Relaxed structures: P6/mmm NdGa2(0001) on C2/c SrSiO3(10-1)

6 cells of NdGa2(0001) on 1 of SrSiO3(10-1), with [1-100] along [010]; the film is strained by +3.1% and −2.9% in the plane and +0.3% along its normal. The learned potential PET-MAD placed the film on the substrate, for up to three pairs of terminations. DFT then relaxed up to 6 Å on each side of the interface, with the rest of the substrate held and the rest of the film rigid, and the same atoms of each slab alone.

The interface (36 Ga, 18 Nd, 72 O, 24 Si and 24 Sr atoms), relaxed in r2SCAN+rVV10:
174
Lattice="7.1194 0 0 0 13.0894 0 0 0 44.8" pbc="T T F"
O 2.652 4.014 6.669
O 0.899 10.55 6.668
Sr 1.597 2.084 7.658
Sr 1.968 8.631 7.658
Si 3.199 4.836 7.884
Si 0.361 11.38 7.883
O 4.858 4.779 8.107
O 5.822 11.328 8.112
O 2.848 6.376 8.218
O 0.72 12.918 8.212
O 4.081 9.27 8.344
O 6.605 2.725 8.351
Si 5.866 3.917 9.092
Si 4.815 10.461 9.091
Sr 5.453 0.608 9.231
O 2.6 3.989 9.243
Sr 5.224 7.15 9.229
O 0.963 10.532 9.24
O 2.925 1.468 9.841
O 0.639 8.012 9.838
O 6.627 5.027 9.96
O 4.05 11.567 9.961
O 4.903 3.101 10.2
O 5.778 9.644 10.198
Si 3.258 2.953 10.354
Si 0.304 9.496 10.352
Sr 1.66 5.887 10.661
Sr 1.899 12.432 10.66
O 6.477 0.153 11.319
O 4.201 6.697 11.319
O 2.894 3.55 11.783
O 0.666 10.095 11.781
Sr 5.401 4.478 12.37
Sr 5.278 11.023 12.37
Si 6.816 0.875 12.695
Si 3.863 7.42 12.695
O 1.352 0.754 12.88
O 2.208 7.298 12.88
O 0.46 5.364 13.035
O 3.1 11.909 13.035
O 6.443 2.378 13.074
O 4.236 8.922 13.074
Sr 1.78 3.199 13.914
Si 1.192 6.471 13.914
O 4.501 6.471 13.914
Sr 1.78 9.743 13.914
Si 2.368 13.016 13.914
O 6.178 13.016 13.914
O 3.1 1.034 14.793
O 4.236 4.02 14.754
O 0.46 7.578 14.793
O 6.443 10.565 14.754
O 2.208 5.644 14.948
O 1.352 12.189 14.948
Si 3.863 5.522 15.133
Si 6.816 12.067 15.133
Sr 5.278 1.92 15.458
Sr 5.401 8.464 15.458
O 0.657 2.791 16.073
O 2.903 9.335 16.073
O 4.216 6.254 16.506
O 6.463 12.799 16.506
Sr 1.841 0.581 17.121
Sr 1.718 7.125 17.121
Si 0.303 3.523 17.446
Si 3.256 10.068 17.446
O 5.767 3.401 17.631
O 4.912 9.946 17.631
O 4.02 1.466 17.787
O 0.676 5.025 17.825
O 6.659 8.011 17.787
O 2.884 11.57 17.825
O 0.942 2.574 18.665
Si 4.751 2.574 18.665
Sr 5.34 5.846 18.665
O 2.618 9.118 18.665
Si 5.928 9.118 18.665
Sr 5.34 12.391 18.665
O 0.676 0.122 19.505
O 4.02 3.681 19.544
O 2.884 6.667 19.505
O 6.659 10.226 19.544
O 5.767 1.747 19.699
O 4.912 8.291 19.699
Si 0.303 1.625 19.884
Si 3.256 8.169 19.884
Sr 1.836 4.563 20.216
Sr 1.72 11.104 20.213
O 6.447 5.417 20.816
O 4.222 11.95 20.804
O 0.656 2.357 21.257
O 2.905 8.898 21.259
Sr 5.245 3.268 21.839
Sr 5.434 9.805 21.841
Si 6.818 6.166 22.173
Si 3.857 12.707 22.156
O 1.338 6.051 22.362
O 2.221 12.591 22.357
O 4.252 1.123 22.508
O 6.422 7.67 22.528
O 3.037 4.086 22.554
O 0.518 10.626 22.554
Sr 1.78 1.953 23.419
Si 2.356 5.242 23.428
O 6.172 5.229 23.41
Sr 1.786 8.501 23.431
Si 1.203 11.782 23.425
O 4.501 11.769 23.394
O 3.179 6.39 24.133
O 0.384 12.93 24.133
O 6.572 2.769 24.235
O 4.12 9.32 24.293
O 1.345 4.505 24.519
O 2.215 11.051 24.52
Si 6.834 4.299 24.623
Si 3.847 10.861 24.623
Sr 5.446 0.722 24.709
Sr 5.237 7.253 24.747
O 6.264 4.812 26.036
O 4.415 11.41 26.024
Nd 3.803 4.313 27.405
Nd 0.02 2.668 27.531
Nd 3.674 9.306 27.507
Nd 7.008 10.946 27.466
Nd 3.579 0.13 27.617
Nd 0.129 6.671 27.595
Ga 4.75 6.752 29.163
Ga 1.317 4.6 29.421
Ga 1.27 8.949 29.4
Ga 1.228 0.233 29.471
Ga 5.973 0.21 29.471
Ga 4.831 2.399 29.515
Ga 2.404 2.399 29.572
Ga 5.954 8.911 29.59
Ga 2.368 11.141 29.567
Ga 5.962 4.612 29.706
Ga 4.826 11.134 29.667
Ga 2.421 6.788 29.776
Nd 3.609 0.227 31.726
Nd 0.049 2.416 31.709
Nd 3.61 4.574 31.711
Nd 0.026 6.772 31.696
Nd 3.614 8.958 31.706
Nd 0.052 11.117 31.723
Ga 1.248 0.225 33.804
Ga 5.967 0.228 33.802
Ga 2.407 2.409 33.802
Ga 4.807 2.407 33.804
Ga 1.248 4.589 33.804
Ga 5.967 4.591 33.802
Ga 2.407 6.772 33.802
Ga 4.807 6.77 33.804
Ga 1.248 8.952 33.804
Ga 5.967 8.954 33.802
Ga 2.407 11.136 33.802
Ga 4.807 11.133 33.804
Nd 3.614 0.226 36.036
Nd 0.054 2.407 36.036
Nd 3.614 4.589 36.036
Nd 0.054 6.771 36.036
Nd 3.614 8.952 36.036
Nd 0.054 11.134 36.036
Ga 1.254 0.216 38
Ga 5.962 0.216 38.005
Ga 2.403 2.397 38.005
Ga 4.814 2.397 38
Ga 1.254 4.579 38
Ga 5.962 4.579 38.005
Ga 2.403 6.76 38.005
Ga 4.814 6.76 38
Ga 1.254 8.942 38
Ga 5.962 8.942 38.005
Ga 2.403 11.123 38.005
Ga 4.814 11.124 38

The strained slab of P6/mmm NdGa2(0001) alone (36 Ga and 18 Nd atoms), relaxed in r2SCAN+rVV10:
54
Lattice="7.1194 0 0 0 13.0894 0 0 0 24" pbc="T T F"
Nd 3.577 0.513 6.91
Nd 0.017 2.696 6.911
Nd 3.577 4.877 6.911
Nd 0.017 7.058 6.911
Nd 3.577 9.241 6.91
Nd 0.017 11.422 6.911
Ga 1.217 0.514 8.787
Ga 4.776 2.695 8.787
Ga 1.217 4.877 8.789
Ga 4.776 7.059 8.788
Ga 1.217 9.24 8.788
Ga 4.776 11.422 8.789
Ga 5.925 0.514 8.927
Ga 2.365 2.696 8.928
Ga 5.924 4.877 8.925
Ga 2.365 7.059 8.927
Ga 5.925 9.241 8.926
Ga 2.364 11.422 8.928
Nd 3.567 0.514 11.064
Nd 0.008 2.697 11.064
Nd 3.568 4.878 11.064
Nd 0.008 7.06 11.064
Nd 3.568 9.241 11.064
Nd 0.008 11.423 11.065
Ga 1.205 0.514 13.153
Ga 5.924 0.516 13.151
Ga 2.364 2.698 13.151
Ga 4.765 2.696 13.153
Ga 1.205 4.877 13.153
Ga 5.924 4.879 13.151
Ga 2.364 7.061 13.151
Ga 4.765 7.059 13.153
Ga 1.205 9.24 13.153
Ga 5.924 9.242 13.151
Ga 2.364 11.424 13.151
Ga 4.765 11.422 13.153
Nd 3.571 0.514 15.385
Nd 0.011 2.696 15.385
Nd 3.571 4.877 15.385
Nd 0.011 7.059 15.385
Nd 3.571 9.241 15.385
Nd 0.011 11.422 15.385
Ga 1.211 0.504 17.349
Ga 4.771 2.686 17.349
Ga 1.211 4.867 17.349
Ga 4.771 7.049 17.349
Ga 1.211 9.23 17.349
Ga 4.771 11.412 17.349
Ga 5.92 0.504 17.354
Ga 2.36 2.686 17.354
Ga 5.92 4.867 17.354
Ga 2.36 7.049 17.354
Ga 5.92 9.23 17.354
Ga 2.36 11.412 17.354

The interface (36 Ga, 18 Nd, 72 O, 24 Si and 24 Sr atoms), relaxed in r2SCAN+rVV10:
174
Lattice="7.1194 0 0 0 13.0894 0 0 0 46.08" pbc="T T F"
O 2.652 4.014 7.077
O 0.899 10.55 7.075
Sr 1.597 2.084 8.066
Sr 1.968 8.631 8.066
Si 3.199 4.836 8.292
Si 0.361 11.38 8.291
O 4.858 4.779 8.515
O 5.822 11.328 8.519
O 2.848 6.376 8.625
O 0.72 12.918 8.62
O 6.605 2.725 8.758
O 4.081 9.27 8.752
Si 5.866 3.917 9.5
Si 4.815 10.461 9.499
Sr 5.453 0.608 9.639
Sr 5.224 7.15 9.637
O 0.963 10.532 9.648
O 2.6 3.989 9.65
O 2.925 1.468 10.249
O 0.639 8.012 10.246
O 6.627 5.027 10.368
O 4.05 11.567 10.369
O 4.903 3.101 10.608
O 5.778 9.644 10.605
Si 3.258 2.953 10.762
Si 0.304 9.496 10.76
Sr 1.66 5.887 11.068
Sr 1.899 12.432 11.068
O 6.477 0.153 11.727
O 4.201 6.697 11.727
O 2.894 3.55 12.191
O 0.666 10.095 12.189
Sr 5.401 4.478 12.777
Sr 5.278 11.023 12.777
Si 6.816 0.875 13.102
Si 3.863 7.42 13.102
O 1.352 0.754 13.287
O 2.208 7.298 13.287
O 0.46 5.364 13.443
O 3.1 11.909 13.443
O 6.443 2.378 13.481
O 4.236 8.922 13.481
Sr 1.78 3.199 14.321
Si 1.192 6.471 14.321
O 4.501 6.471 14.321
Sr 1.78 9.743 14.321
Si 2.368 13.016 14.321
O 6.178 13.016 14.321
O 3.1 1.034 15.2
O 4.236 4.02 15.162
O 0.46 7.578 15.2
O 6.443 10.565 15.162
O 2.208 5.644 15.356
O 1.352 12.189 15.356
Si 3.863 5.522 15.54
Si 6.816 12.067 15.54
Sr 5.278 1.92 15.866
Sr 5.401 8.464 15.866
O 0.657 2.791 16.48
O 2.903 9.335 16.48
O 4.216 6.254 16.914
O 6.463 12.799 16.914
Sr 1.841 0.581 17.528
Sr 1.718 7.125 17.528
Si 0.303 3.523 17.854
Si 3.256 10.068 17.854
O 5.767 3.401 18.038
O 4.912 9.946 18.038
O 4.02 1.466 18.194
O 0.676 5.025 18.232
O 6.659 8.011 18.194
O 2.884 11.57 18.232
O 0.942 2.574 19.073
Si 4.751 2.574 19.073
Sr 5.34 5.846 19.073
O 2.618 9.118 19.073
Si 5.928 9.118 19.073
Sr 5.34 12.391 19.073
O 0.676 0.122 19.913
O 2.884 6.667 19.913
O 4.02 3.681 19.951
O 6.659 10.226 19.951
O 5.767 1.747 20.107
O 4.912 8.291 20.107
Si 0.303 1.625 20.292
Si 3.256 8.169 20.292
Sr 1.834 4.569 20.626
Sr 1.714 11.112 20.629
O 6.419 5.488 21.2
O 4.267 12.019 21.271
O 0.653 2.351 21.667
O 2.898 8.896 21.665
Sr 5.215 3.191 22.285
Sr 5.411 9.755 22.294
Si 6.789 6.147 22.601
Si 3.851 12.692 22.656
O 1.313 5.989 22.756
O 2.204 12.532 22.777
O 0.466 10.591 22.929
O 3.048 4.051 22.962
O 4.171 1.102 23.114
O 6.455 7.639 23.081
Sr 1.678 1.903 23.817
O 6.13 5.147 23.755
Si 2.324 5.182 23.831
Sr 1.811 8.445 23.779
Si 1.156 11.728 23.818
O 4.48 11.726 23.869
O 3.092 6.371 24.535
O 0.347 12.902 24.502
O 6.427 2.702 24.616
O 4.182 9.252 24.614
O 1.3 4.353 24.837
O 2.159 10.887 24.839
Si 6.784 4.215 24.976
Si 3.786 10.739 25.021
Sr 5.137 7.113 25.343
Sr 5.441 0.607 25.386
O 6.211 4.955 26.264
O 4.224 11.411 26.42
Ga 2.99 2.461 27.994
Ga 1.796 0.368 28.075
Ga 6.523 4.68 28.137
Ga 1.798 8.971 28.052
Ga 2.965 11.236 28.059
Ga 2.986 6.841 28.241
Ga 6.544 8.984 28.168
Ga 1.869 4.652 28.338
Ga 5.42 11.199 28.293
Ga 5.35 2.44 28.398
Ga 6.552 0.312 28.455
Ga 5.351 6.883 28.63
Nd 0.663 2.508 30.147
Nd 4.133 9.118 30.146
Nd 0.704 11.19 30.098
Nd 4.128 0.252 30.19
Nd 4.189 4.617 30.173
Nd 0.67 6.834 30.188
Ga 1.827 0.295 32.32
Ga 6.546 0.298 32.319
Ga 2.986 2.479 32.319
Ga 5.387 2.477 32.32
Ga 1.827 4.659 32.32
Ga 6.546 4.661 32.319
Ga 2.986 6.842 32.319
Ga 5.387 6.84 32.32
Ga 1.827 9.022 32.32
Ga 6.546 9.024 32.319
Ga 2.986 11.206 32.319
Ga 5.387 11.203 32.32
Nd 4.194 0.297 34.542
Nd 0.634 2.479 34.542
Nd 4.194 4.661 34.542
Nd 0.634 6.842 34.542
Nd 4.194 9.024 34.542
Nd 0.634 11.205 34.542
Ga 1.835 0.294 36.893
Ga 6.546 0.294 36.858
Ga 2.986 2.476 36.858
Ga 5.394 2.475 36.893
Ga 1.835 4.657 36.893
Ga 6.546 4.657 36.858
Ga 2.986 6.839 36.858
Ga 5.394 6.838 36.893
Ga 1.835 9.02 36.893
Ga 6.546 9.02 36.858
Ga 2.986 11.202 36.858
Ga 5.394 11.201 36.893
Nd 4.193 0.3 38.849
Nd 0.633 2.481 38.849
Nd 4.193 4.663 38.849
Nd 0.633 6.844 38.849
Nd 4.193 9.026 38.849
Nd 0.633 11.207 38.849

The strained slab of P6/mmm NdGa2(0001) alone (36 Ga and 18 Nd atoms), relaxed in r2SCAN+rVV10:
54
Lattice="7.1194 0 0 0 13.0894 0 0 0 24" pbc="T T F"
Ga 1.702 0.271 6.802
Ga 6.42 0.271 6.803
Ga 2.86 2.452 6.803
Ga 5.262 2.452 6.802
Ga 1.702 4.634 6.802
Ga 6.42 4.634 6.802
Ga 2.86 6.815 6.803
Ga 5.262 6.815 6.802
Ga 1.702 8.997 6.802
Ga 6.42 8.997 6.803
Ga 2.86 11.178 6.803
Ga 5.262 11.178 6.802
Nd 4.061 0.271 8.657
Nd 0.501 2.452 8.657
Nd 4.061 4.634 8.657
Nd 0.501 6.815 8.657
Nd 4.061 8.997 8.657
Nd 0.501 11.179 8.657
Ga 1.7 0.27 10.834
Ga 6.419 0.273 10.832
Ga 2.859 2.454 10.832
Ga 5.26 2.452 10.834
Ga 1.7 4.633 10.834
Ga 6.419 4.636 10.832
Ga 2.859 6.817 10.832
Ga 5.26 6.815 10.834
Ga 1.7 8.996 10.834
Ga 6.419 8.999 10.832
Ga 2.859 11.18 10.832
Ga 5.26 11.178 10.834
Nd 4.067 0.272 13.055
Nd 0.507 2.454 13.055
Nd 4.067 4.636 13.055
Nd 0.507 6.817 13.055
Nd 4.067 8.999 13.055
Nd 0.507 11.18 13.055
Ga 1.707 0.269 15.406
Ga 6.418 0.269 15.372
Ga 2.859 2.451 15.372
Ga 5.267 2.45 15.406
Ga 1.707 4.632 15.406
Ga 6.418 4.632 15.372
Ga 2.859 6.814 15.372
Ga 5.267 6.813 15.406
Ga 1.707 8.995 15.406
Ga 6.418 8.995 15.372
Ga 2.859 11.177 15.372
Ga 5.267 11.176 15.406
Nd 4.065 0.275 17.362
Nd 0.506 2.456 17.362
Nd 4.065 4.638 17.362
Nd 0.506 6.819 17.362
Nd 4.065 9.001 17.362
Nd 0.506 11.182 17.362
